Relaxed structures from a DFT study of these cases:
- tetrakis(dimethylamido)hafnium adsorbed on a full inhibitor layer of trichloro(propyl)silane (bound by Si(nPr)Cl3 → SiC3H7Cl2* + Cl*; 2.0 per nm²) on bare Cu(111)
- the reaction Hf(NMe2)4 → C8H23HfN4* + H* (by C-H scission; Hf(NMe2)4 = tetrakis(dimethylamido)hafnium) at a full inhibitor layer of trichloro(propyl)silane (bound by Si(nPr)Cl3 → SiC3H7Cl2* + Cl*; 2.0 per nm²) on bare Cu(111)
- the reaction Hf(NMe2)4 → Hf(NMe2)3* + NMe2* (Hf(NMe2)4 = tetrakis(dimethylamido)hafnium) at a full inhibitor layer of trichloro(propyl)silane (bound by Si(nPr)Cl3 → SiC3H7Cl2* + Cl*; 2.0 per nm²) on bare Cu(111)
- the reaction [Cl]* + Hf(NMe2)4 → NMe2* + [Cl]Hf(NMe2)3 (Hf(NMe2)4 = tetrakis(dimethylamido)hafnium) at a full inhibitor layer of trichloro(propyl)silane (bound by Si(nPr)Cl3 → SiC3H7Cl2* + Cl*; 2.0 per nm²) on bare Cu(111)
- tetrakis(dimethylamido)hafnium adsorbed on a full inhibitor layer of trichloro(propyl)silane (bound by Si(nPr)Cl3 → SiC3H7Cl2* + Cl*; 2.0 per nm²), less one molecule per cell, on bare Cu(111)
- the reaction Hf(NMe2)4 → C8H23HfN4* + H* (by C-H scission; Hf(NMe2)4 = tetrakis(dimethylamido)hafnium) at a full inhibitor layer of trichloro(propyl)silane (bound by Si(nPr)Cl3 → SiC3H7Cl2* + Cl*; 2.0 per nm²), less one molecule per cell, on bare Cu(111)

They can include metastable forms and reference structures, such as a clean host or a free molecule. Learned potentials proposed many of the starting structures, and made any amorphous part.

A slab (C17Cl9Cu108H45HfN4Si3), relaxed in r2SCAN+rVV10 with the first 54 atoms held:
187
Lattice="13.0813 0 0 -6.5407 11.3288 0 0 0 30" pbc="T T F"
Cu 2.907 0 6
Cu 7.267 0 6
Cu 11.628 0 6
Cu 0.727 1.259 6
Cu 5.087 1.259 6
Cu 9.448 1.259 6
Cu -1.454 2.518 6
Cu 2.907 2.518 6
Cu 7.267 2.518 6
Cu 0.727 3.776 6
Cu 5.087 3.776 6
Cu 9.448 3.776 6
Cu -1.454 5.035 6
Cu 2.907 5.035 6
Cu 7.267 5.035 6
Cu -3.634 6.294 6
Cu 0.727 6.294 6
Cu 5.087 6.294 6
Cu -1.454 7.553 6
Cu 2.907 7.553 6
Cu 7.267 7.553 6
Cu -3.634 8.811 6
Cu 0.727 8.811 6
Cu 5.087 8.811 6
Cu -5.814 10.07 6
Cu -1.453 10.07 6
Cu 2.907 10.07 6
Cu 1.454 0 8.056
Cu 5.814 0 8.056
Cu 10.174 0 8.056
Cu -0.727 1.259 8.056
Cu 3.634 1.259 8.056
Cu 7.994 1.259 8.056
Cu 1.454 2.518 8.056
Cu 5.814 2.518 8.056
Cu 10.174 2.518 8.056
Cu -0.727 3.776 8.056
Cu 3.634 3.776 8.056
Cu 7.994 3.776 8.056
Cu -2.907 5.035 8.056
Cu 1.454 5.035 8.056
Cu 5.814 5.035 8.056
Cu -0.727 6.294 8.056
Cu 3.634 6.294 8.056
Cu 7.994 6.294 8.056
Cu -2.907 7.553 8.056
Cu 1.454 7.553 8.056
Cu 5.814 7.553 8.056
Cu -5.087 8.811 8.056
Cu -0.727 8.811 8.056
Cu 3.634 8.811 8.056
Cu -2.907 10.07 8.056
Cu 1.454 10.07 8.056
Cu 5.814 10.07 8.056
Cu 8.718 -0.001 10.094
Cu 2.177 1.25 10.071
Cu 6.53 1.261 10.09
Cu 10.897 1.25 10.092
Cu -0.016 2.513 10.094
Cu 4.367 2.506 10.122
Cu 8.712 2.489 10.109
Cu -2.166 3.761 10.111
Cu 2.173 3.779 10.109
Cu 6.531 3.758 10.119
Cu -0.009 5.037 10.095
Cu 4.358 5.025 10.097
Cu 8.714 5.025 10.07
Cu -2.174 6.283 10.116
Cu 2.174 6.264 10.12
Cu 6.525 6.299 10.108
Cu -0.008 7.53 10.122
Cu 4.373 7.535 10.118
Cu 8.713 7.557 10.102
Cu -2.185 8.8 10.096
Cu 2.174 8.798 10.072
Cu 6.529 8.814 10.09
Cu -4.369 10.043 10.112
Cu -0.016 10.064 10.101
Cu 4.367 10.058 10.116
Cu -2.164 11.312 10.115
Cu 6.53 11.309 10.114
Cu 2.896 0.008 12.076
Cu 7.257 0 12.132
Cu 0.748 1.258 12.085
Cu 2.875 2.492 12.103
Cu 5.092 3.737 12.148
Cu 0.704 3.77 12.149
Cu 9.43 3.784 12.069
Cu 7.286 5.051 12.091
Cu 9.417 6.272 12.086
Cu -1.439 7.517 12.146
Cu 2.89 7.559 12.087
Cu 0.75 8.812 12.104
Cu 2.879 10.037 12.092
Cu 5.086 11.291 12.138
Cu 5.07 1.239 12.195
Cu 9.429 1.229 12.151
Cu -1.441 2.507 12.161
Cu 7.272 2.512 12.183
Cu -1.468 5.016 12.184
Cu 2.891 5.007 12.169
Cu 0.737 6.289 12.196
Cu 5.1 6.293 12.17
Cu 7.252 7.574 12.171
Cu -3.651 8.79 12.161
Cu 5.069 8.795 12.191
Cu -1.436 10.061 12.166
Cu 7.268 10.065 12.18
Cl 10.904 1.202 14.018
Cl 4.421 4.985 14.019
Cl -2.19 8.744 14.016
Si 6.895 0.876 14.214
Si 0.077 4.485 14.236
Si 6.843 8.582 14.234
Cl 7.597 2.859 14.705
Cl -1.967 4.973 14.737
Cl -5.616 10.608 14.718
Cl 4.858 1.042 14.841
H 8.167 5.794 14.756
Cl 1.034 6.301 14.837
H 2.212 2.284 14.869
Cl 4.802 8.662 14.878
H 0.803 9.217 14.85
H 2.247 11.231 15.351
H -0.187 2.437 15.509
C 0.475 3.302 15.635
C 7.721 7.702 15.64
H -4.325 8.059 15.604
C 1.173 11.219 15.577
H 6.671 5.804 15.67
C 7.7 6.179 15.674
C 1.926 2.853 15.765
H 2.591 3.721 15.796
C 0.689 9.788 15.782
H -0.381 9.788 16.007
H 7.57 0.477 16.496
H 10.244 2.732 16.534
H 0.146 3.82 16.546
H 7.276 8.118 16.554
H 2.512 8.987 16.639
H 8.533 4.565 16.883
C 8.45 5.654 16.892
H 9.46 6.067 16.926
C 1.459 9.106 16.906
H 1.496 1.114 16.993
C 2.136 2 17.011
H 9.765 1.124 17.085
H 3.172 1.667 17.096
H 1.053 8.116 17.125
H 5.911 2.63 17.159
H 11.431 1.667 17.311
C 10.38 1.997 17.341
H 5.472 0.214 17.666
H 7.942 5.946 17.816
H 1.42 9.707 17.819
H 1.891 2.569 17.911
C 6.208 2.733 18.214
H 6.939 3.544 18.271
H -2.319 4.471 18.27
N 10.019 2.528 18.639
C 5.794 0.428 18.698
N 6.76 1.504 18.749
H 4.46 10.842 18.696
H 5.312 3.047 18.772
H 3.67 9.269 18.881
C 10.838 3.658 19.008
H -1.179 3.38 19.071
H -0.329 10.834 19.109
H 4.885 0.673 19.269
C 3.92 10.206 19.4
Hf 8.609 1.453 19.633
N 2.736 10.876 19.888
H 10.532 4.051 19.979
H 4.607 9.949 20.22
H 1.6 9.141 20.338
C 1.988 10.053 20.817
H 6.598 3.327 21.139
H 1.129 10.602 21.221
N 8.406 2.317 21.459
H 2.604 9.74 21.673
C 7.332 3.162 21.93
H 10.186 1.41 22.116
H 7.703 4.144 22.259
C 9.389 2.06 22.492
H 6.806 2.711 22.786
H 9.857 2.99 22.847
H 8.943 1.564 23.367

A slab (C17Cl9Cu108H45HfN4Si3), relaxed in r2SCAN+rVV10 with the first 54 atoms held:
187
Lattice="13.0813 0 0 -6.5407 11.3288 0 0 0 30" pbc="T T F"
Cu 2.907 0 6
Cu 7.267 0 6
Cu 11.628 0 6
Cu 0.727 1.259 6
Cu 5.087 1.259 6
Cu 9.448 1.259 6
Cu -1.454 2.518 6
Cu 2.907 2.518 6
Cu 7.267 2.518 6
Cu 0.727 3.776 6
Cu 5.087 3.776 6
Cu 9.448 3.776 6
Cu -1.454 5.035 6
Cu 2.907 5.035 6
Cu 7.267 5.035 6
Cu -3.634 6.294 6
Cu 0.727 6.294 6
Cu 5.087 6.294 6
Cu -1.454 7.553 6
Cu 2.907 7.553 6
Cu 7.267 7.553 6
Cu -3.634 8.811 6
Cu 0.727 8.811 6
Cu 5.087 8.811 6
Cu -5.814 10.07 6
Cu -1.453 10.07 6
Cu 2.907 10.07 6
Cu 1.454 0 8.056
Cu 5.814 0 8.056
Cu 10.174 0 8.056
Cu -0.727 1.259 8.056
Cu 3.634 1.259 8.056
Cu 7.994 1.259 8.056
Cu 1.454 2.518 8.056
Cu 5.814 2.518 8.056
Cu 10.174 2.518 8.056
Cu -0.727 3.776 8.056
Cu 3.634 3.776 8.056
Cu 7.994 3.776 8.056
Cu -2.907 5.035 8.056
Cu 1.454 5.035 8.056
Cu 5.814 5.035 8.056
Cu -0.727 6.294 8.056
Cu 3.634 6.294 8.056
Cu 7.994 6.294 8.056
Cu -2.907 7.553 8.056
Cu 1.454 7.553 8.056
Cu 5.814 7.553 8.056
Cu -5.087 8.811 8.056
Cu -0.727 8.811 8.056
Cu 3.634 8.811 8.056
Cu -2.907 10.07 8.056
Cu 1.454 10.07 8.056
Cu 5.814 10.07 8.056
Cu 2.176 1.249 10.069
Cu 10.896 1.249 10.09
Cu 6.53 1.259 10.088
Cu -0.017 2.512 10.093
Cu 4.365 2.507 10.117
Cu 8.712 2.488 10.107
Cu -2.168 3.759 10.107
Cu 2.172 3.778 10.108
Cu 6.53 3.758 10.115
Cu -0.009 5.035 10.091
Cu 4.357 5.024 10.094
Cu 8.714 5.024 10.066
Cu -2.175 6.283 10.112
Cu 2.174 6.263 10.116
Cu 6.524 6.3 10.108
Cu -0.009 7.531 10.117
Cu 4.371 7.534 10.114
Cu 8.712 7.557 10.1
Cu -2.185 8.799 10.093
Cu 2.173 8.798 10.069
Cu 6.529 8.811 10.084
Cu -4.368 10.043 10.109
Cu -0.016 10.065 10.1
Cu 4.365 10.059 10.112
Cu -2.166 11.31 10.111
Cu 2.175 11.327 10.094
Cu 6.529 11.309 10.111
Cu 2.895 0.008 12.073
Cu 7.256 -0.001 12.136
Cu 9.428 1.231 12.149
Cu 0.747 1.256 12.082
Cu 2.875 2.491 12.1
Cu 5.092 3.736 12.143
Cu 0.703 3.769 12.15
Cu 9.429 3.785 12.066
Cu 7.286 5.051 12.088
Cu 9.416 6.272 12.082
Cu -1.439 7.515 12.141
Cu 2.89 7.559 12.084
Cu 0.75 8.811 12.1
Cu 2.879 10.037 12.089
Cu 5.087 11.291 12.136
Cu 5.069 1.239 12.181
Cu -1.443 2.507 12.158
Cu 7.271 2.515 12.173
Cu -1.468 5.016 12.174
Cu 2.889 5.008 12.167
Cu 0.736 6.288 12.184
Cu 5.099 6.294 12.167
Cu 7.251 7.575 12.173
Cu -3.652 8.792 12.16
Cu 5.07 8.796 12.181
Cu -1.438 10.062 12.162
Cu 7.267 10.061 12.168
Cl 10.901 1.199 14.019
Cl 4.42 4.981 14.015
Cl -2.182 8.738 14.013
Si 6.886 0.856 14.224
Si 0.078 4.48 14.24
Si 6.851 8.595 14.239
Cl 7.586 2.841 14.707
Cl -1.968 4.963 14.74
Cl -5.601 10.614 14.729
H 8.143 5.783 14.751
Cl 1.038 6.29 14.846
Cl 4.851 1.007 14.854
H 2.274 2.345 14.887
Cl 4.812 8.665 14.886
H 0.808 9.194 14.856
H 2.247 11.209 15.356
H -0.143 2.402 15.482
C 0.484 3.288 15.631
C 7.733 7.701 15.635
H -4.307 8.039 15.59
C 1.174 11.196 15.583
H 6.648 5.824 15.666
C 7.684 6.178 15.668
C 1.948 2.89 15.784
H 2.578 3.783 15.84
C 0.691 9.766 15.787
H -0.38 9.764 16.009
H 7.571 0.455 16.502
H 0.121 3.781 16.543
H 10.217 2.773 16.574
H 7.304 8.124 16.552
H 2.512 8.965 16.649
H 8.481 4.548 16.879
C 8.424 5.638 16.887
H 9.444 6.027 16.918
C 1.458 9.082 16.913
H 1.576 1.112 16.976
C 2.17 2.029 17.023
H 9.751 1.149 17.09
H 3.219 1.749 17.129
H 1.052 8.091 17.128
H 5.935 2.593 17.19
H 11.418 1.695 17.312
C 10.365 2.018 17.36
H 5.494 0.176 17.696
H 7.924 5.945 17.81
H 1.415 9.682 17.826
H 1.873 2.572 17.924
C 6.226 2.696 18.247
H 6.956 3.508 18.31
H -2.366 4.482 18.344
C 5.811 0.389 18.729
N 10.014 2.518 18.674
H 4.508 10.881 18.713
N 6.775 1.466 18.783
H 5.326 3.008 18.801
H 3.728 9.293 18.809
H -1.191 3.39 19.092
C 10.821 3.651 19.058
H -0.312 10.796 19.142
H 4.901 0.633 19.298
C 3.965 10.204 19.378
Hf 8.625 1.413 19.664
N 2.772 10.839 19.89
H 10.527 4.011 20.046
H 4.647 9.912 20.191
H 1.651 9.075 20.251
C 2.028 9.966 20.776
H 6.6 3.249 21.179
H 1.164 10.488 21.203
N 8.416 2.253 21.502
H 2.646 9.617 21.617
C 7.336 3.091 21.971
H 10.193 1.348 22.168
H 7.701 4.077 22.298
C 9.397 2.002 22.538
H 6.814 2.64 22.829
H 9.866 2.934 22.886
H 8.947 1.515 23.417

A slab (C9Cl9Cu108H21Si3), relaxed in r2SCAN+rVV10 with the first 54 atoms held:
150
Lattice="13.0813 0 0 -6.5407 11.3288 0 0 0 25" pbc="T T F"
Cu 2.907 0 6
Cu 7.267 0 6
Cu 11.628 0 6
Cu 0.727 1.259 6
Cu 5.087 1.259 6
Cu 9.448 1.259 6
Cu -1.454 2.518 6
Cu 2.907 2.518 6
Cu 7.267 2.518 6
Cu 0.727 3.776 6
Cu 5.087 3.776 6
Cu 9.448 3.776 6
Cu -1.454 5.035 6
Cu 2.907 5.035 6
Cu 7.267 5.035 6
Cu -3.634 6.294 6
Cu 0.727 6.294 6
Cu 5.087 6.294 6
Cu -1.454 7.553 6
Cu 2.907 7.553 6
Cu 7.267 7.553 6
Cu -3.634 8.811 6
Cu 0.727 8.811 6
Cu 5.087 8.811 6
Cu -5.814 10.07 6
Cu -1.453 10.07 6
Cu 2.907 10.07 6
Cu 1.454 0 8.056
Cu 5.814 0 8.056
Cu 10.174 0 8.056
Cu -0.727 1.259 8.056
Cu 3.634 1.259 8.056
Cu 7.994 1.259 8.056
Cu 1.454 2.518 8.056
Cu 5.814 2.518 8.056
Cu 10.174 2.518 8.056
Cu -0.727 3.776 8.056
Cu 3.634 3.776 8.056
Cu 7.994 3.776 8.056
Cu -2.907 5.035 8.056
Cu 1.454 5.035 8.056
Cu 5.814 5.035 8.056
Cu -0.727 6.294 8.056
Cu 3.634 6.294 8.056
Cu 7.994 6.294 8.056
Cu -2.907 7.553 8.056
Cu 1.454 7.553 8.056
Cu 5.814 7.553 8.056
Cu -5.087 8.811 8.056
Cu -0.727 8.811 8.056
Cu 3.634 8.811 8.056
Cu -2.907 10.07 8.056
Cu 1.454 10.07 8.056
Cu 5.814 10.07 8.056
Cu 4.353 2.521 10.047
Cu 6.545 8.805 10.037
Cu 2.167 1.247 10.12
Cu 6.53 1.241 10.114
Cu 10.889 1.248 10.148
Cu -0.018 2.509 10.1
Cu 8.711 2.481 10.085
Cu 2.164 3.757 10.115
Cu 6.543 3.766 10.106
Cu 10.892 3.762 10.112
Cu -0.017 5.009 10.114
Cu 4.358 5.025 10.108
Cu 8.709 5.016 10.092
Cu -2.187 6.289 10.115
Cu 2.172 6.278 10.076
Cu 6.544 6.283 10.123
Cu -0.018 7.542 10.091
Cu 4.363 7.531 10.084
Cu 8.714 7.554 10.125
Cu -2.184 8.801 10.095
Cu 2.182 8.805 10.09
Cu -4.348 10.062 10.136
Cu -0.015 10.068 10.112
Cu 4.357 10.056 10.117
Cu -2.193 11.316 10.116
Cu 2.175 11.313 10.097
Cu 6.533 11.323 10.117
Cu 7.223 0.012 12.145
Cu 0.717 1.249 12.148
Cu 5.054 1.298 12.128
Cu 2.945 2.521 12.114
Cu 7.239 2.524 12.124
Cu 9.4 3.722 12.106
Cu 5.091 3.782 12.126
Cu -1.476 5.046 12.149
Cu 2.907 5.038 12.123
Cu 0.742 6.283 12.107
Cu 9.409 6.27 12.111
Cu -1.426 7.526 12.148
Cu 2.911 7.511 12.106
Cu 0.748 8.766 12.083
Cu 5.124 8.757 12.087
Cu 2.929 9.997 12.141
Cu 7.267 10.034 12.113
Cu -1.459 10.105 12.143
Cu 2.871 0.006 12.21
Cu 9.424 1.233 12.178
Cu 11.58 2.506 12.174
Cu 0.74 3.806 12.163
Cu 7.252 5.034 12.196
Cu 5.08 6.268 12.161
Cu 7.239 7.565 12.168
Cu -3.639 8.787 12.173
Cu 5.094 11.285 12.166
Cl -0.026 2.601 14.007
Cl -1.94 8.836 14.02
Cl 2.04 11.024 14.015
Si 4.205 1.701 14.237
Si 6.165 8.546 14.219
Si 9.288 3.894 14.342
Cl 2.633 0.377 14.833
Cl -2.423 5.491 14.759
Cl 5.556 10.527 14.804
Cl 3.505 3.593 14.911
H 8.162 7.342 14.941
H -4.688 9.074 14.972
H 5.979 0.303 15.138
Cl 7.438 4.68 15.05
Cl 4.676 7.3 15.062
H 6.39 2.01 15.197
H 10.543 1.986 15.185
C 7.696 8.28 15.264
C 5.593 1.289 15.422
H 8.852 1.894 15.62
C 9.713 2.573 15.595
C 7.504 8.276 16.781
C 5.246 1.323 16.911
C 10.053 3.055 17.005
H 10.904 3.739 16.964
H 4.535 0.523 17.135
H 6.817 7.472 17.061
H 7.034 9.213 17.095
H 4.747 2.264 17.159
H -3.78 7.146 17.214
H -3.547 8.894 17.233
H 9.215 3.629 17.414
H 7.031 0.247 17.519
H 11.243 1.326 17.54
C -4.244 8.094 17.497
H 7.179 2.005 17.606
C 6.497 1.167 17.769
C 10.386 1.884 17.925
H 9.546 1.191 18
H -4.373 8.099 18.581
H 6.25 1.138 18.832
H 10.631 2.23 18.93

A slab (C17Cl9Cu108H45HfN4Si3), relaxed in r2SCAN+rVV10 with the first 54 atoms held:
187
Lattice="13.0813 0 0 -6.5407 11.3288 0 0 0 30" pbc="T T F"
Cu 2.907 0 6
Cu 7.267 0 6
Cu 11.628 0 6
Cu 0.727 1.259 6
Cu 5.087 1.259 6
Cu 9.448 1.259 6
Cu -1.454 2.518 6
Cu 2.907 2.518 6
Cu 7.267 2.518 6
Cu 0.727 3.776 6
Cu 5.087 3.776 6
Cu 9.448 3.776 6
Cu -1.454 5.035 6
Cu 2.907 5.035 6
Cu 7.267 5.035 6
Cu -3.634 6.294 6
Cu 0.727 6.294 6
Cu 5.087 6.294 6
Cu -1.454 7.553 6
Cu 2.907 7.553 6
Cu 7.267 7.553 6
Cu -3.634 8.811 6
Cu 0.727 8.811 6
Cu 5.087 8.811 6
Cu -5.814 10.07 6
Cu -1.453 10.07 6
Cu 2.907 10.07 6
Cu 1.454 0 8.056
Cu 5.814 0 8.056
Cu 10.174 0 8.056
Cu -0.727 1.259 8.056
Cu 3.634 1.259 8.056
Cu 7.994 1.259 8.056
Cu 1.454 2.518 8.056
Cu 5.814 2.518 8.056
Cu 10.174 2.518 8.056
Cu -0.727 3.776 8.056
Cu 3.634 3.776 8.056
Cu 7.994 3.776 8.056
Cu -2.907 5.035 8.056
Cu 1.454 5.035 8.056
Cu 5.814 5.035 8.056
Cu -0.727 6.294 8.056
Cu 3.634 6.294 8.056
Cu 7.994 6.294 8.056
Cu -2.907 7.553 8.056
Cu 1.454 7.553 8.056
Cu 5.814 7.553 8.056
Cu -5.087 8.811 8.056
Cu -0.727 8.811 8.056
Cu 3.634 8.811 8.056
Cu -2.907 10.07 8.056
Cu 1.454 10.07 8.056
Cu 5.814 10.07 8.056
Cu 4.36 2.513 10.044
Cu 6.527 1.244 10.119
Cu 2.175 1.25 10.085
Cu -0.017 2.512 10.096
Cu 8.723 2.488 10.096
Cu 2.174 3.762 10.134
Cu 6.542 3.768 10.095
Cu 10.88 3.764 10.124
Cu 0.002 5.019 10.107
Cu 4.347 5.023 10.099
Cu 8.714 5.024 10.1
Cu -2.182 6.272 10.145
Cu 2.179 6.282 10.05
Cu 6.546 6.278 10.099
Cu -4.353 7.546 10.123
Cu -0.013 7.532 10.101
Cu 4.356 7.546 10.107
Cu -2.186 8.797 10.09
Cu 2.188 8.797 10.111
Cu 6.533 8.796 10.051
Cu -4.364 10.056 10.127
Cu -0.015 10.066 10.106
Cu 4.347 10.058 10.123
Cu -2.196 11.315 10.113
Cu 2.172 11.313 10.098
Cu 6.519 11.309 10.096
Cu 10.89 1.248 10.156
Cu 7.218 0.004 12.149
Cu 0.727 1.223 12.081
Cu 2.95 2.499 12.136
Cu 7.235 2.513 12.107
Cu 0.784 3.737 12.148
Cu 5.068 3.767 12.103
Cu 0.762 6.302 12.133
Cu 5.097 6.28 12.098
Cu 7.259 7.546 12.11
Cu 0.728 8.798 12.077
Cu 5.11 8.779 12.148
Cu 7.246 10.03 12.125
Cu -1.463 10.097 12.138
Cu 2.866 0.004 12.165
Cu 9.434 1.247 12.174
Cu 5.039 1.283 12.151
Cu 11.594 2.475 12.167
Cu 9.374 3.752 12.167
Cu -1.446 5.035 12.156
Cu 2.919 5.04 12.162
Cu 7.242 5.03 12.17
Cu 9.435 6.268 12.171
Cu -1.428 7.534 12.153
Cu 2.919 7.526 12.175
Cu -3.661 8.797 12.16
Cu 2.908 10.023 12.164
Cu 5.107 11.302 12.178
H 2.176 6.273 13.108
Cl -0.579 3.626 14.014
Cl -2.16 8.918 14.041
Cl 2.066 11.296 14.055
Si 3.808 1.827 14.254
Si 8.627 4.241 14.291
Si 5.775 9.142 14.284
Cl 6.595 4.938 14.673
H -0.026 6.472 14.71
H 0.65 8.839 14.812
H 6.188 1.63 14.857
Cl -3.344 5.95 14.928
H -4.955 9.024 14.865
H 5.34 0.105 14.982
Cl 2.243 0.557 14.961
Cl 5.348 11.089 15.004
C 5.273 1.169 15.244
Cl 3.335 3.653 15.246
H 7.312 7.509 15.175
Cl 4.126 7.955 15.299
C 7.229 8.592 15.326
H 1.238 5.305 15.442
C 0.837 6.311 15.36
H 10.575 2.056 15.508
H 8.124 2.26 15.646
C 8.748 3.144 15.815
C 0.779 8.597 15.871
N 1.355 7.264 16.029
C 10.147 2.732 16.251
H 10.8 3.608 16.284
H 1.438 9.35 16.308
H -0.191 8.646 16.37
H 8.262 3.732 16.605
C 5.191 1.338 16.763
C 7.192 8.927 16.815
H 7.191 10.014 16.94
H 5.399 2.381 17.016
H 7.184 0.54 17.099
H 4.174 1.133 17.113
H -3.759 8.676 17.118
H 5.327 4.549 17.199
H 5.48 6.296 17.349
H 6.256 8.564 17.253
H 3.211 10.233 17.386
H -0.657 10.703 17.351
C 6.169 0.42 17.488
H 8.378 7.235 17.483
H 9.458 1.201 17.614
C 10.129 2.062 17.617
C -4.698 8.325 17.554
Hf 2.89 7.258 17.7
H 11.124 1.715 17.904
C 5.122 5.395 17.864
H 0.463 5.566 18.031
H 4.831 10.523 17.998
N 3.703 5.494 18.173
H 3.311 3.426 18.267
H -0.748 6.828 18.302
C 3.855 10.094 18.261
H 9.773 2.753 18.386
H 6.192 0.623 18.562
H -4.706 8.599 18.612
N 3.965 8.698 18.616
C 0.171 6.373 18.707
H 5.722 5.274 18.778
C 3.221 4.329 18.883
N 1.232 7.348 18.865
H 3.438 10.693 19.085
H 2.174 4.453 19.161
H -0.041 8.921 19.476
H 5.864 8.894 19.523
H -0.088 5.912 19.67
C 4.861 8.496 19.735
H 3.798 4.165 19.805
C 0.856 8.378 19.811
H 1.665 9.097 19.933
H 4.958 7.434 19.968
H 4.491 9.006 20.637
H 0.623 7.948 20.795

A slab (C17Cl9Cu108H45HfN4Si3), relaxed in r2SCAN+rVV10 with the first 54 atoms held:
187
Lattice="13.0813 0 0 -6.5407 11.3288 0 0 0 30" pbc="T T F"
Cu 2.907 0 6
Cu 7.267 0 6
Cu 11.628 0 6
Cu 0.727 1.259 6
Cu 5.087 1.259 6
Cu 9.448 1.259 6
Cu -1.454 2.518 6
Cu 2.907 2.518 6
Cu 7.267 2.518 6
Cu 0.727 3.776 6
Cu 5.087 3.776 6
Cu 9.448 3.776 6
Cu -1.454 5.035 6
Cu 2.907 5.035 6
Cu 7.267 5.035 6
Cu -3.634 6.294 6
Cu 0.727 6.294 6
Cu 5.087 6.294 6
Cu -1.454 7.553 6
Cu 2.907 7.553 6
Cu 7.267 7.553 6
Cu -3.634 8.811 6
Cu 0.727 8.811 6
Cu 5.087 8.811 6
Cu -5.814 10.07 6
Cu -1.453 10.07 6
Cu 2.907 10.07 6
Cu 1.454 0 8.056
Cu 5.814 0 8.056
Cu 10.174 0 8.056
Cu -0.727 1.259 8.056
Cu 3.634 1.259 8.056
Cu 7.994 1.259 8.056
Cu 1.454 2.518 8.056
Cu 5.814 2.518 8.056
Cu 10.174 2.518 8.056
Cu -0.727 3.776 8.056
Cu 3.634 3.776 8.056
Cu 7.994 3.776 8.056
Cu -2.907 5.035 8.056
Cu 1.454 5.035 8.056
Cu 5.814 5.035 8.056
Cu -0.727 6.294 8.056
Cu 3.634 6.294 8.056
Cu 7.994 6.294 8.056
Cu -2.907 7.553 8.056
Cu 1.454 7.553 8.056
Cu 5.814 7.553 8.056
Cu -5.087 8.811 8.056
Cu -0.727 8.811 8.056
Cu 3.634 8.811 8.056
Cu -2.907 10.07 8.056
Cu 1.454 10.07 8.056
Cu 5.814 10.07 8.056
Cu 4.365 2.517 10.044
Cu 2.175 1.249 10.079
Cu 6.528 1.239 10.135
Cu 10.908 1.249 10.13
Cu -0.012 2.512 10.1
Cu 8.714 2.5 10.065
Cu 2.168 3.768 10.134
Cu 6.543 3.768 10.101
Cu 10.888 3.762 10.116
Cu -0.004 5.022 10.107
Cu 4.344 5.022 10.103
Cu 8.714 5.027 10.09
Cu -2.179 6.274 10.147
Cu 2.175 6.281 10.053
Cu 6.545 6.277 10.1
Cu -4.35 7.543 10.125
Cu 4.352 7.546 10.102
Cu -0.003 7.552 10.138
Cu -2.183 8.798 10.093
Cu 2.175 8.792 10.12
Cu 6.536 8.792 10.051
Cu -4.36 10.056 10.125
Cu -0.013 10.056 10.119
Cu 4.341 10.058 10.12
Cu -2.19 11.318 10.113
Cu 2.166 11.306 10.095
Cu 6.522 11.306 10.098
Cu 0.721 1.217 12.084
Cu 9.435 1.254 12.09
Cu 2.945 2.501 12.111
Cu 7.254 2.506 12.127
Cu 9.383 3.747 12.118
Cu 5.081 3.773 12.11
Cu 0.754 6.285 12.137
Cu 5.111 6.27 12.108
Cu 7.258 7.526 12.117
Cu 5.109 8.776 12.126
Cu 7.24 10.028 12.118
Cu -1.484 10.107 12.13
Cu 2.862 0.005 12.16
Cu 7.231 0.046 12.171
Cu 5.038 1.292 12.165
Cu 11.598 2.471 12.17
Cu 0.771 3.732 12.158
Cu -1.449 5.024 12.166
Cu 2.918 5.032 12.174
Cu 7.25 5.021 12.181
Cu 9.427 6.249 12.176
Cu -1.444 7.52 12.165
Cu 2.931 7.502 12.153
Cu -3.674 8.784 12.162
Cu 0.723 8.788 12.167
Cu 2.933 10.052 12.16
Cu 5.086 11.308 12.184
H 2.158 6.281 13.105
Cl -2.175 8.903 14.021
Cl 1.408 10.108 14.039
Cl -0.583 3.614 14.057
Si 3.791 1.78 14.225
Si 8.812 4.097 14.294
Si 5.657 9.15 14.272
H -5.071 9.009 14.822
Cl 2.146 0.56 14.876
H 10.122 2.163 14.929
Cl 6.8 4.524 14.903
H 6.101 1.61 15.043
Cl -3.298 5.858 15.009
Cl 5.162 11.08 15.014
H 5.252 0.076 15.134
Cl 3.29 3.654 15.128
H 7.188 7.498 15.139
H 0.247 6.022 15.24
Cl 4.011 7.946 15.249
C 7.117 8.584 15.3
C 5.157 1.147 15.354
H 8.473 2.029 15.505
C 9.336 2.709 15.462
H 2.085 5.857 15.502
C 1.162 6.389 15.709
H -0.069 9.046 16.148
H -0.943 7.514 16.305
N 1.165 7.4 16.484
H 5.156 6 16.589
H 9.536 0.028 16.74
C -0.104 8.097 16.689
C 4.917 1.376 16.846
H 10.681 3.751 16.777
C 7.12 8.915 16.789
C 9.823 3.079 16.865
H 7.045 9.999 16.916
H -3.809 8.852 17.024
H 3.918 1.026 17.124
H 4.938 2.45 17.052
H 1.79 10.136 17.103
H 10.204 2.17 17.345
H 6.233 8.483 17.267
H 6.967 0.99 17.385
H 8.443 4.683 17.362
H 8.472 7.323 17.382
C -4.7 8.407 17.479
C 2.614 10.721 17.548
H -0.628 10.917 17.562
C 5.968 0.673 17.69
C 5.287 5.83 17.655
H 7.87 3.087 17.826
C 8.761 3.715 17.753
H 5.124 4.759 17.845
Hf 3.009 7.989 17.781
H -0.234 8.302 17.751
H 6.336 6.048 17.905
N 3.633 9.852 18.1
H 5.213 11.241 18.067
H 8.702 0.029 18.32
N 4.378 6.646 18.442
H -4.702 8.658 18.542
H 5.853 0.893 18.754
H 9.144 3.873 18.764
C 4.689 10.573 18.764
H 1.513 5.799 18.935
H 5.417 9.879 19.184
H 0.015 6.6 19.445
N 1.73 7.854 19.351
C 1.106 6.569 19.598
H 4.289 11.196 19.579
C 4.567 6.364 19.857
H 4.384 5.303 20.079
H 1.772 9.805 20.103
H 5.6 6.583 20.163
H 0.176 9.031 20.183
C 1.261 8.858 20.276
H 3.895 6.966 20.469
H 1.279 6.234 20.63
H 1.444 8.557 21.319
